Relaxed crystal structures

CrAs (Pnma), no spin, relaxed in r2SCAN+rVV10:
{"group": "Pnma", "cell": {"a": 5.656, "b": 3.219, "c": 6.048}, "sites": [["Cr", "4c", 0.0093, 0.25, 0.1845], ["As", "4c", 0.1912, 0.25, 0.5725]]}

CrAs (P63/mmc), relaxed in r2SCAN+rVV10:
{"group": "P6_3/mmc", "cell": {"a": 3.747, "c": 5.43}, "sites": [["Cr", "2a", 0, 0, 0], ["As", "2c", "1/3", "2/3", 0.25]]}
